Relaxed point defects in PdSr3O4 (Pmmm)

Each is one defect in a periodic cell, named by the atoms that it adds and removes. Nearby atoms may have rearranged, and its site needn't be the most stable one. Unless it was free, the lattice is the bulk crystal's, which may come from another functional.

O in place of one Pd atom (O33Pd7Sr24, charge -1, atomic moments summing to 0.9 μB), loosely relaxed in r2SCAN:
64
Lattice="-7.8919 -7.1051 0 7.8919 -7.1051 0 0 -7.1051 8.9584" pbc="T T T"
O 1.974 -7.274 0.036
O -0.088 -14.173 0.957
Sr 1.955 -12.503 1.85
Sr -1.946 -12.442 1.844
Sr -5.933 -8.872 1.838
Sr -1.988 -8.866 1.859
Sr 1.993 -8.935 1.888
Sr 5.943 -8.834 1.856
Sr -1.991 -5.313 1.867
Sr 1.991 -5.345 1.873
O -3.939 -10.658 2.018
O 0.004 -10.655 2.021
O 3.957 -10.654 2.024
O -3.947 -7.103 2.047
O -0.012 -7.091 2.004
O 3.983 -7.096 2.043
O -0.005 -3.553 2.019
O 0.016 -14.216 2.373
O -1.986 -8.901 4.405
O 1.988 -8.895 4.42
Sr 0.002 -7.11 4.376
O -1.989 -5.305 4.41
O 1.99 -5.321 4.403
O -1.965 -15.981 4.487
O 1.972 -15.984 4.482
O -1.967 -12.433 4.483
O 1.972 -12.442 4.492
Sr -3.948 -10.66 4.466
Sr 0.001 -10.67 4.461
Sr 3.944 -10.658 4.472
Sr -3.94 -7.109 4.47
Sr 3.951 -7.105 4.475
Sr 0.013 -3.553 4.456
Sr 0.006 -14.22 4.648
O -0.013 -7.101 6.674
O 0.003 -17.712 6.891
O -3.965 -14.206 6.891
O 0.038 -14.194 6.94
O 3.922 -14.2 6.892
O -3.949 -10.656 6.892
O -0.009 -10.7 6.892
O 3.945 -10.655 6.892
Sr 6.026 -12.488 7.031
Sr -2.015 -12.395 7.049
Sr -1.867 -8.768 7.042
Sr -2.01 -15.984 7.059
Sr 2.015 -16.037 7.057
Sr -6.035 -12.564 7.071
Sr 2.007 -12.427 7.053
Sr 1.865 -8.809 7.064
O 1.97 -17.956 8.948
O -1.962 -17.854 8.935
Pd 0.01 -17.678 8.932
O -5.872 -14.277 8.934
Pd -3.947 -14.208 8.95
Pd 0.022 -14.187 8.949
Pd 3.95 -14.182 8.949
O -1.942 -14.147 8.883
O 5.851 -14.139 8.856
Pd -3.945 -10.658 8.929
Pd -0.011 -10.74 8.932
Pd 3.948 -10.658 8.927
O 1.964 -10.586 8.942
O -1.97 -10.467 8.936

O in place of one Pd atom (O33Pd7Sr24, charge -3, atomic moments summing to 0.9 μB), relaxed in r2SCAN:
64
Lattice="-7.8919 -7.1051 0 7.8919 -7.1051 0 0 -7.1051 8.9584" pbc="T T T"
Pd 3.953 -7.159 -0.001
O -1.978 -6.836 0.002
O -1.932 -3.486 0.005
Sr 1.738 -12.649 1.726
Sr -1.79 -12.547 1.753
Sr 2.039 -8.958 1.906
Sr -6.003 -8.908 1.905
Sr -2.023 -8.823 1.931
Sr 6.026 -8.821 1.872
Sr 2.014 -5.432 1.899
Sr -2.017 -5.273 1.894
O -3.95 -10.672 2.045
O 3.977 -10.633 2.047
O -0.004 -10.515 2.049
O -0.017 -7.119 2.012
O 0.03 -3.62 2.047
O -3.977 -7.147 2.061
O 3.967 -7.133 2.061
O 0.01 -14.372 2.305
O -2.018 -8.919 4.447
O 2.02 -8.934 4.439
Sr 0.005 -7.123 4.379
O -1.952 -5.334 4.444
O 1.953 -5.349 4.441
O -1.951 -12.445 4.506
O 1.954 -12.449 4.51
Sr -3.936 -10.708 4.47
Sr 0.001 -10.681 4.468
Sr 3.956 -10.703 4.483
O -5.864 -8.933 4.513
O 5.876 -8.917 4.502
Sr -3.953 -7.113 4.476
Sr 3.935 -7.116 4.481
Sr 0.007 -3.573 4.485
Sr -0.004 -14.225 4.572
O 0.003 -7.264 6.646
O -0.009 -17.622 6.904
O -3.974 -14.253 6.896
O -0.016 -14.23 6.938
O 3.967 -14.243 6.894
O 0.021 -10.72 6.906
O 3.94 -10.673 6.907
O -3.916 -10.641 6.906
Sr 2.037 -16.067 7.042
Sr -2.025 -15.932 7.018
Sr 2.015 -12.543 7.05
Sr -2.018 -12.379 7.06
Sr 1.891 -8.909 7.051
Sr -1.866 -8.82 7.077
Sr -6.153 -12.647 7.226
Sr 6.103 -12.551 7.192
O 1.942 -14.427 8.947
O 1.99 -10.995 8.949
O -0.064 -19.586 8.954
O 2 -17.855 8.956
Pd -3.947 -17.757 8.956
Pd 3.967 -17.715 8.955
Pd 0.008 -17.516 8.955
O -1.992 -17.422 8.955
O -5.895 -14.474 8.957
Pd -3.96 -14.299 8.957
Pd -0.027 -14.26 8.955
O 5.882 -14.317 8.954
Pd 0.038 -10.713 8.956

Sr in place of one O atom (O31Pd8Sr25, charge +2), loosely relaxed in r2SCAN:
64
Lattice="-7.8919 -7.1051 0 7.8919 -7.1051 0 0 -7.1051 8.9584" pbc="T T T"
Pd 0.002 -10.72 0.047
Pd 0 -3.892 0.004
O -1.997 -10.57 0.125
O 1.997 -10.552 0.124
Pd -4.017 -7.066 0.079
Pd 4.018 -7.071 0.078
O -6.024 -7.067 0.222
O 6.027 -7.074 0.23
Pd 0.002 -13.32 1.103
Sr -1.964 -8.843 1.904
Sr 1.969 -8.834 1.904
Sr -1.932 -5.361 1.921
Sr 1.932 -5.354 1.919
Sr -5.751 -8.905 2.009
Sr 5.752 -8.91 2.008
O 0.001 -7.117 2
O 0.003 -3.6 2.047
Sr -2.282 -12.252 2.071
Sr 2.282 -12.248 2.074
O 0.003 -10.786 2.083
O -4.079 -10.648 2.057
O 4.079 -10.649 2.058
O -3.913 -7.076 2.112
O 3.913 -7.079 2.112
O -2.07 -8.964 4.424
O 2.063 -8.96 4.42
Sr 0.001 -7.124 4.419
O -1.933 -15.972 4.491
O 1.941 -15.973 4.494
Sr -3.96 -14.19 4.523
Sr 0.004 -14.193 4.525
Sr 3.963 -14.188 4.522
O -2.001 -12.474 4.523
O 2.003 -12.47 4.523
Sr -4.097 -10.698 4.516
Sr -0.002 -10.679 4.495
Sr 4.102 -10.692 4.517
O 1.963 -5.351 4.461
O -1.963 -5.347 4.46
Sr 0.002 -3.579 4.508
O -0.001 -7.097 6.723
Sr -2.254 -8.971 6.827
Sr 2.264 -8.964 6.821
O -0.001 -14.207 6.882
O -4.015 -10.715 6.917
O -0.006 -10.738 6.924
O 4.013 -10.713 6.917
O 0 -17.78 6.957
O -4.029 -14.208 6.97
O 4.033 -14.214 6.969
Sr -2.018 -12.476 7.05
Sr 2.018 -12.467 7.049
Sr -1.921 -16.013 7.116
Sr 1.922 -16.003 7.118
Sr -6.007 -12.502 7.124
Sr 6.011 -12.509 7.129
Sr 0.005 -8.365 8.543
O -2.004 -14.246 8.911
Pd -0.001 -14.185 8.935
O 2.004 -14.212 8.896
O -1.929 -10.424 8.894
O 1.927 -10.411 8.888
Pd -3.905 -10.704 8.953
Pd 3.903 -10.701 8.952

Sr in place of one O atom (O31Pd8Sr25, charge +4), loosely relaxed in r2SCAN:
64
Lattice="-7.8919 -7.1051 0 7.8919 -7.1051 0 0 -7.1051 8.9584" pbc="T T T"
Pd -3.96 -6.976 0.003
Pd -0.003 -7.016 0.013
Pd 3.961 -6.979 0.003
O -1.996 -3.424 0.056
O 1.994 -3.416 0.054
O -5.963 -7.127 0.255
O 5.968 -7.128 0.265
Sr -5.149 -8.952 1.827
Sr 5.151 -8.952 1.826
Sr -1.816 -8.86 1.877
Sr 1.816 -8.856 1.865
Sr -1.956 -5.3 1.929
Sr 1.953 -5.298 1.929
Sr -2.058 -12.372 1.986
Sr 2.058 -12.372 1.985
O -3.803 -10.815 2.039
O 0.003 -10.819 2.045
O 3.802 -10.812 2.038
O 0.01 -7.083 2.045
O 0.001 -3.702 2.043
O -3.799 -6.998 2.053
O 3.79 -7.006 2.052
Sr 0.002 -15.665 2.249
O -1.665 -15.77 4.01
O 1.664 -15.766 4.013
O -5.895 -12.378 4.492
O -1.97 -12.371 4.514
O 1.968 -12.372 4.513
O 5.896 -12.379 4.491
Sr -3.814 -10.684 4.504
Sr 3.817 -10.686 4.505
Sr 0.002 -10.565 4.5
O -1.996 -8.857 4.459
O 1.998 -8.86 4.457
Sr 0.001 -7.089 4.455
Sr -3.86 -7.043 4.495
Sr 3.858 -7.046 4.495
Sr 0.002 -3.629 4.516
Sr -0.005 -13.944 4.719
O -0.004 -7.129 6.838
O -0.006 -17.786 6.905
O -4.014 -14.17 6.928
O 4.019 -14.173 6.927
O -3.95 -10.661 6.894
O -0.002 -10.671 6.923
O 3.95 -10.659 6.895
O -0.007 -14.169 6.961
Sr -5.894 -12.379 6.983
Sr 5.896 -12.384 6.985
Sr -1.982 -15.961 7.071
Sr 1.981 -15.959 7.061
Sr -1.993 -12.394 7.087
Sr 1.996 -12.393 7.086
Sr -1.969 -8.861 7.091
Sr 1.971 -8.86 7.086
Pd 0.002 -21.04 8.817
O 1.984 -14.285 8.849
Pd -0.001 -17.951 8.945
O -1.951 -17.61 8.916
O 1.949 -17.609 8.9
O -1.986 -14.301 8.889
Pd -3.995 -10.806 8.915
Pd 3.992 -10.803 8.916
Pd 0 -10.737 8.948

Sr in place of one O atom (O31Pd8Sr25, charge +3, atomic moments summing to 0.8 μB), loosely relaxed in r2SCAN:
64
Lattice="-7.8919 -7.1051 0 7.8919 -7.1051 0 0 -7.1051 8.9584" pbc="T T T"
Pd -3.946 -6.978 0.013
Pd 3.946 -6.983 0.013
O -1.993 -3.438 0.061
O 1.993 -3.43 0.061
O -5.94 -7.187 0.282
O 5.942 -7.185 0.287
Sr -5.14 -8.957 1.838
Sr 5.143 -8.959 1.836
Sr 1.816 -8.852 1.848
Sr -1.813 -8.855 1.857
Sr -1.952 -5.308 1.924
Sr 1.952 -5.307 1.925
Sr -2.029 -12.388 1.951
Sr 2.03 -12.389 1.952
O -3.798 -10.831 2.036
O 0.004 -10.77 2.046
O 3.795 -10.828 2.035
O 0.003 -7.081 2.036
O 0.002 -3.715 2.043
O -3.779 -7.01 2.063
O 3.773 -7.017 2.062
Sr 0.001 -15.669 2.234
O -1.684 -15.77 4.029
O 1.683 -15.776 4.033
O -1.993 -8.854 4.449
O 1.991 -8.864 4.449
O -5.892 -12.363 4.493
O -1.968 -12.386 4.504
O 1.964 -12.377 4.503
O 5.892 -12.369 4.492
Sr -3.797 -10.686 4.505
Sr 3.808 -10.687 4.504
Sr -0.006 -10.567 4.506
Sr 0.013 -7.075 4.457
Sr -3.845 -7.042 4.497
Sr 3.839 -7.047 4.496
Sr -0.005 -3.622 4.514
Sr 0.001 -13.949 4.708
O -0.007 -7.095 6.818
O -0.004 -17.758 6.896
O -4.016 -14.166 6.926
O -0.007 -14.155 6.945
O 4.02 -14.167 6.926
O -3.951 -10.659 6.893
O -0.001 -10.665 6.926
O 3.948 -10.654 6.893
Sr 1.98 -15.957 7.045
Sr -5.923 -12.402 7.006
Sr 5.925 -12.404 7.007
Sr -1.982 -15.959 7.057
Sr -1.993 -12.389 7.085
Sr 1.996 -12.389 7.082
Sr -1.943 -8.834 7.114
Sr 1.944 -8.83 7.113
O 1.974 -14.285 8.836
Pd 0.002 -21.026 8.903
Pd 0 -17.896 8.937
O -1.957 -17.601 8.907
O 1.956 -17.598 8.892
O -1.975 -14.297 8.867
Pd -3.991 -10.806 8.912
Pd 3.99 -10.807 8.912
Pd 0.001 -10.75 8.95
Pd -0.001 -14.108 8.957

Pd in place of one O atom (O31Pd9Sr24, charge +2), loosely relaxed in r2SCAN:
64
Lattice="-7.8919 -7.1051 0 7.8919 -7.1051 0 0 -7.1051 8.9584" pbc="T T T"
O -1.973 -10.756 0
Pd -3.951 -10.571 0.026
Pd -0.007 -7.195 0.002
Pd 3.952 -7.194 0.002
O -1.973 -7.024 0
O 1.972 -7.034 0.041
O 5.919 -7.026 0
O -1.973 -3.647 0
Pd 0.005 -3.467 0.026
O 1.973 -3.617 0.118
Sr 1.97 -12.425 1.672
Sr -1.987 -12.447 1.861
Sr -1.932 -8.909 1.854
Sr 1.973 -8.915 1.899
Sr 5.874 -8.91 1.853
Sr -1.961 -5.34 1.863
Sr 1.97 -5.321 1.929
O -0.051 -14.239 2.048
O 0.036 -10.674 2.035
O 3.912 -10.676 2.035
Sr -5.919 -8.777 1.965
O -3.892 -7.133 2.049
O -3.93 -10.581 2.075
O 0.008 -7.157 2.055
O 3.939 -7.154 2.055
O -0.013 -3.475 2.074
O 1.972 -15.277 4.481
Sr -0.454 -14.345 4.477
Pd 1.972 -13.045 4.479
O -5.918 -12.386 4.486
O -2.059 -12.448 4.482
Sr -3.857 -10.75 4.475
Sr -0.129 -10.651 4.475
Sr 4.073 -10.647 4.475
O -1.854 -8.985 4.482
O 1.971 -9.02 4.483
O 5.801 -8.985 4.482
Sr -3.493 -7.242 4.478
Sr 0.101 -7.138 4.473
Sr 3.845 -7.141 4.474
O -1.89 -5.344 4.483
Sr -0.09 -3.648 4.473
O -0.016 -17.686 6.879
O -3.955 -14.26 6.9
O -0.054 -14.236 6.907
O 3.997 -14.237 6.908
O 0.033 -10.673 6.919
O 3.91 -10.673 6.92
O -3.934 -10.584 6.88
O 0.007 -7.154 6.9
Sr 1.974 -15.88 6.996
Sr -5.919 -12.425 7.04
Sr -2.015 -16.013 7.11
Sr -1.982 -12.445 7.101
Sr 5.932 -12.446 7.103
Sr -1.932 -8.909 7.111
Sr 1.974 -8.916 7.067
Sr 1.974 -12.424 7.286
O 1.973 -17.826 8.842
Pd 0.004 -17.676 8.93
Pd 3.94 -17.679 8.93
O -5.918 -14.14 8.917
Pd -3.939 -14.301 8.955
Pd -0.005 -7.195 8.954

Pd in place of one O atom (O31Pd9Sr24, charge -2), loosely relaxed in r2SCAN:
64
Lattice="-7.8919 -7.1051 0 7.8919 -7.1051 0 0 -7.1051 8.9584" pbc="T T T"
Pd 0.082 -13.994 0
O -2.063 -10.337 0.009
O -1.966 -6.893 0.007
O 5.89 -6.906 0.003
O -1.882 -3.255 0.007
Sr 1.977 -8.973 1.815
Sr -2.032 -8.73 1.846
Sr 5.987 -8.734 1.847
Sr -1.952 -5.23 1.847
Sr 1.972 -12.477 1.906
Sr -1.999 -12.343 1.857
Sr 1.974 -5.489 1.94
O 0.044 -14.13 2.107
O -3.987 -10.661 2.087
O -0.052 -10.659 2.059
O 3.994 -10.644 2.058
O -4.011 -7.06 2.109
O -0.036 -7.057 2.07
O 3.967 -7.076 2.066
O 0.051 -3.533 2.086
Sr -5.896 -9.075 2.399
O 1.959 -8.812 4.247
Sr -3.911 -14.174 4.443
Sr -0.075 -10.67 4.416
Sr 4.037 -10.682 4.411
O -1.968 -15.954 4.475
Sr -0.046 -14.172 4.503
Sr 3.992 -14.179 4.51
O -5.919 -12.374 4.485
O -1.977 -12.392 4.479
O 1.982 -12.369 4.469
O 5.917 -12.394 4.47
Sr -3.866 -10.673 4.539
Sr 7.818 -10.685 4.535
O -1.973 -8.851 4.476
Sr -0.029 -7.073 4.452
O 1.975 -15.92 4.703
Sr 2.002 -9.12 6.544
O -4.006 -14.172 6.847
O -0.054 -17.748 6.894
O -0.044 -14.173 6.885
O 3.986 -14.172 6.884
O -3.896 -10.663 6.893
O 0.032 -10.653 6.864
O 3.931 -10.651 6.862
O 0.036 -7.017 6.852
Sr 1.969 -12.62 6.999
Sr -5.914 -12.486 7.05
Sr 1.968 -16.09 7.133
Sr -2.033 -15.845 7.111
Sr -1.958 -12.345 7.105
Sr 5.903 -12.345 7.102
Sr -1.899 -8.738 7.115
O 1.963 -14.466 8.942
O 1.981 -11.275 8.931
O 1.969 -17.907 8.954
Pd -0.052 -17.789 8.957
Pd -5.969 -15.586 8.951
Pd 3.936 -14.157 8.955
Pd -4.055 -14.063 8.957
Pd -0.007 -14.148 8.957
Pd -3.899 -10.68 8.955
Pd 0.097 -10.631 8.953
Pd 3.857 -10.632 8.954

Pd in place of one O atom (O31Pd9Sr24, charge +1, atomic moments summing to 0.5 μB), relaxed in r2SCAN:
64
Lattice="-7.8919 -7.1051 0 7.8919 -7.1051 0 0 -7.1051 8.9584" pbc="T T T"
O -1.974 -10.762 0
Pd -3.948 -10.571 0.025
Pd -3.937 -7.196 0.001
O -1.972 -7.01 -0.001
O 1.973 -7.024 0.031
O 5.92 -7.017 -0.001
O -1.974 -3.656 0
Pd 0.001 -3.463 0.026
Pd -0.006 -0.088 0.002
O 1.972 -3.588 0.125
Sr 1.972 -12.406 1.708
Sr -1.986 -12.441 1.873
Sr -1.927 -8.91 1.866
Sr 1.973 -8.892 1.898
Sr 5.869 -8.91 1.866
Sr -1.961 -5.335 1.873
Sr 1.971 -5.315 1.918
O -0.06 -14.257 2.047
O 0.032 -10.647 2.028
O 3.916 -10.65 2.028
Sr -5.919 -8.791 1.974
O -3.882 -7.149 2.047
O -3.921 -10.6 2.069
O 0.008 -7.144 2.051
O 3.939 -7.141 2.051
O -0.023 -3.492 2.07
O 1.971 -15.6 4.48
Sr -0.433 -14.344 4.478
Pd 1.973 -13.182 4.48
O -5.917 -12.384 4.483
O -2.066 -12.448 4.48
Sr -3.894 -10.707 4.476
Sr -0.067 -10.659 4.477
Sr 4.012 -10.652 4.478
O -1.85 -8.967 4.48
O 5.799 -8.967 4.481
O 1.97 -8.915 4.48
Sr -3.514 -7.244 4.479
Sr 0.091 -7.121 4.477
Sr 3.855 -7.127 4.476
O -1.885 -5.343 4.481
Sr -0.052 -3.608 4.477
O -0.026 -17.702 6.887
O -0.064 -14.255 6.91
O 4.007 -14.255 6.912
O -3.954 -14.246 6.906
O -3.924 -10.598 6.886
O 0.029 -10.646 6.929
O 3.913 -10.647 6.928
O 0.007 -7.14 6.907
Sr 1.974 -15.894 6.986
Sr -5.92 -12.418 7.047
Sr -2.021 -16.014 7.094
Sr -1.983 -12.439 7.087
Sr 5.932 -12.44 7.087
Sr -1.926 -8.908 7.095
Sr 1.974 -8.891 7.063
Sr 1.972 -12.405 7.251
O 1.972 -17.798 8.836
Pd 0.001 -17.675 8.932
Pd 3.944 -17.674 8.931
O -5.918 -14.129 8.927
Pd -0.008 -14.301 8.956
Pd 3.953 -14.298 8.956

Pd in place of one O atom (O31Pd9Sr24, charge -1, atomic moments summing to 1 μB), loosely relaxed in r2SCAN:
64
Lattice="-7.8919 -7.1051 0 7.8919 -7.1051 0 0 -7.1051 8.9584" pbc="T T T"
Pd 0.079 -14.039 -0.001
O -2.032 -10.399 0.005
O -1.962 -6.886 0.009
O -1.913 -3.307 0.004
Sr 1.974 -8.96 1.815
Sr -2.031 -8.745 1.847
Sr 5.986 -8.746 1.849
Sr 1.974 -12.479 1.922
Sr -1.994 -12.349 1.862
Sr 1.973 -5.47 1.94
Sr -1.958 -5.241 1.853
O -0.044 -10.65 2.039
O 3.991 -10.64 2.04
O 0.052 -14.149 2.096
O -3.979 -10.65 2.079
O -4.017 -7.078 2.097
O -0.034 -7.057 2.059
O 3.97 -7.065 2.057
O 0.042 -3.535 2.078
Sr -5.899 -9.066 2.43
O 1.963 -8.803 4.232
Sr -3.908 -14.162 4.443
Sr -0.073 -10.667 4.409
Sr 4.028 -10.687 4.406
O -1.977 -15.958 4.475
Sr -0.042 -14.18 4.504
Sr 3.991 -14.165 4.51
O -5.927 -12.369 4.476
O -1.969 -12.393 4.479
O 1.974 -12.365 4.476
O 5.923 -12.388 4.471
Sr -3.868 -10.687 4.547
Sr 7.823 -10.671 4.542
O -1.981 -8.855 4.473
Sr -0.036 -7.075 4.451
O 1.982 -15.913 4.722
Sr 1.997 -9.092 6.522
O -0.048 -17.747 6.913
O -4.01 -14.187 6.855
O -0.042 -14.165 6.894
O 3.98 -14.169 6.894
O -3.901 -10.649 6.914
O 0.029 -10.646 6.873
O 3.927 -10.647 6.872
O 0.051 -7.037 6.86
Sr 1.972 -12.592 7.003
Sr -5.911 -12.484 7.031
Sr 1.968 -16.073 7.136
Sr -2.03 -15.858 7.106
Sr -1.964 -12.35 7.1
Sr 5.903 -12.354 7.093
Sr -1.899 -8.748 7.106
O 1.963 -14.452 8.946
O 1.976 -11.193 8.94
O 1.972 -17.911 8.955
Pd -0.036 -17.775 8.956
Pd -5.964 -15.619 8.952
Pd -4.047 -14.102 8.954
Pd -0.004 -14.139 8.956
Pd 3.934 -14.142 8.955
O 5.888 -14.008 8.956
Pd -3.912 -10.663 8.956
Pd 0.081 -10.63 8.954
Pd 3.868 -10.625 8.955
